Relaxed crystal structures

Cs2RbLuCl6 (Fm-3m), relaxed in r2SCAN:
{"group": "Fm-3m", "cell": {"a": 11.321}, "sites": [["Cs", "8c", 0.25, 0.25, 0.25], ["Rb", "4a", 0, 0, 0], ["Lu", "4b", 0.5, 0.5, 0.5], ["Cl", "24e", 0.2727, 0, 0]]}

LiTl2LuCl6 (Fm-3m), relaxed in r2SCAN:
{"group": "Fm-3m", "cell": {"a": 10.171}, "sites": [["Tl", "8c", 0.25, 0.25, 0.25], ["Li", "4a", 0, 0, 0], ["Lu", "4b", 0.5, 0.5, 0.5], ["Cl", "24e", 0.2481, 0, 0]]}

Pb2LuSbO6 (R-3), relaxed in r2SCAN:
{"group": "R-3", "cell": {"a": 5.882, "c": 14.061}, "sites": [["Pb", "6c", 0, 0, 0.239], ["Sb", "3a", 0, 0, 0], ["Lu", "3b", 0, 0, 0.5], ["O", "18f", 0.0931, 0.3071, 0.0837]]}

LuAu3Cl6 (R-3), relaxed in r2SCAN:
{"group": "R-3", "cell": {"a": 6.581, "c": 21.058}, "sites": [["Lu", "3a", 0, 0, 0], ["Au", "9d", 0.5, 0, 0.5], ["Cl", "18f", 0.3332, 0.0071, 0.0684]]}

AgLuAu2Cl6 (P-1), relaxed in r2SCAN:
{"group": "P-1", "cell": {"a": 8.184, "b": 7.839, "c": 8.023, "alpha": 49.06, "beta": 47.2, "gamma": 47.59}, "sites": [["Lu", "1a", 0, 0, 0], ["Au", "1d", 0.5, 0, 0], ["Au", "1c", 0, 0.5, 0], ["Ag", "1b", 0, 0, 0.5], ["Cl", "2i", 0.3873, 0.745, 0.0761], ["Cl", "2i", 0.0574, 0.4119, 0.7352], ["Cl", "2i", 0.729, 0.0848, 0.3935]]}

LuCuAu2Cl6 (P-1), relaxed in r2SCAN:
{"group": "P-1", "cell": {"a": 7.986, "b": 7.838, "c": 7.761, "alpha": 49.98, "beta": 49.4, "gamma": 48.48}, "sites": [["Lu", "1a", 0, 0, 0], ["Au", "1d", 0.5, 0, 0], ["Au", "1c", 0, 0.5, 0], ["Cu", "1b", 0, 0, 0.5], ["Cl", "2i", 0.3996, 0.7383, 0.0682], ["Cl", "2i", 0.0647, 0.4006, 0.7321], ["Cl", "2i", 0.7559, 0.0733, 0.4015]]}

NaLuAu2Cl6 (P-1), relaxed in r2SCAN:
{"group": "P-1", "cell": {"a": 8.476, "b": 7.521, "c": 7.993, "alpha": 54.05, "beta": 49.16, "gamma": 46.77}, "sites": [["Lu", "1a", 0, 0, 0], ["Au", "1d", 0.5, 0, 0], ["Au", "1c", 0, 0.5, 0], ["Na", "1b", 0, 0, 0.5], ["Cl", "2i", 0.3438, 0.7683, 0.1167], ["Cl", "2i", 0.0307, 0.4173, 0.7421], ["Cl", "2i", 0.707, 0.1483, 0.3624]]}

AgLuAu2F6 (P-1), relaxed in r2SCAN:
{"group": "P-1", "cell": {"a": 7.494, "b": 7.306, "c": 7.488, "alpha": 46.63, "beta": 45.44, "gamma": 46.82}, "sites": [["Lu", "1a", 0, 0, 0], ["Au", "1d", 0.5, 0, 0], ["Au", "1c", 0, 0.5, 0], ["Ag", "1b", 0, 0, 0.5], ["F", "2i", 0.3755, 0.8219, 0.0049], ["F", "2i", 0.0045, 0.3916, 0.8093], ["F", "2i", 0.8054, 0.0131, 0.3741]]}

Sr2LuBiO6 (P21/c), relaxed in r2SCAN:
{"group": "P2_1/n", "cell": {"a": 5.858, "b": 5.949, "c": 8.328, "beta": 90.08}, "sites": [["Bi", "2a", 0, 0, 0], ["Lu", "2d", 0, 0, 0.5], ["Sr", "4e", 0.4902, 0.0401, 0.25], ["O", "4e", 0.5859, 0.473, 0.2556], ["O", "4e", 0.2019, 0.2859, 0.0462], ["O", "4e", 0.2138, 0.2956, 0.4551]]}

LiLuAu2Cl6 (P-1), relaxed in r2SCAN:
{"group": "P-1", "cell": {"a": 6.432, "b": 6.758, "c": 14.689, "alpha": 76.76, "beta": 84.93, "gamma": 119.38}, "sites": [["Au", "1a", 0, 0, 0], ["Au", "1d", 0.5, 0, 0], ["Au", "1b", 0, 0, 0.5], ["Au", "1f", 0.5, 0, 0.5], ["Lu", "2i", 0.2316, -0.0099, 0.2536], ["Li", "2i", 0.6017, 0.6202, 0.244], ["Cl", "2i", 0.4861, 0.8889, 0.3622], ["Cl", "2i", 0.1634, 0.256, 0.3443], ["Cl", "2i", 0.84, 0.6102, 0.3562], ["Cl", "2i", 0.9405, 0.0522, 0.1477], ["Cl", "2i", 0.2972, 0.7368, 0.154], ["Cl", "2i", 0.5954, 0.3852, 0.1454]]}
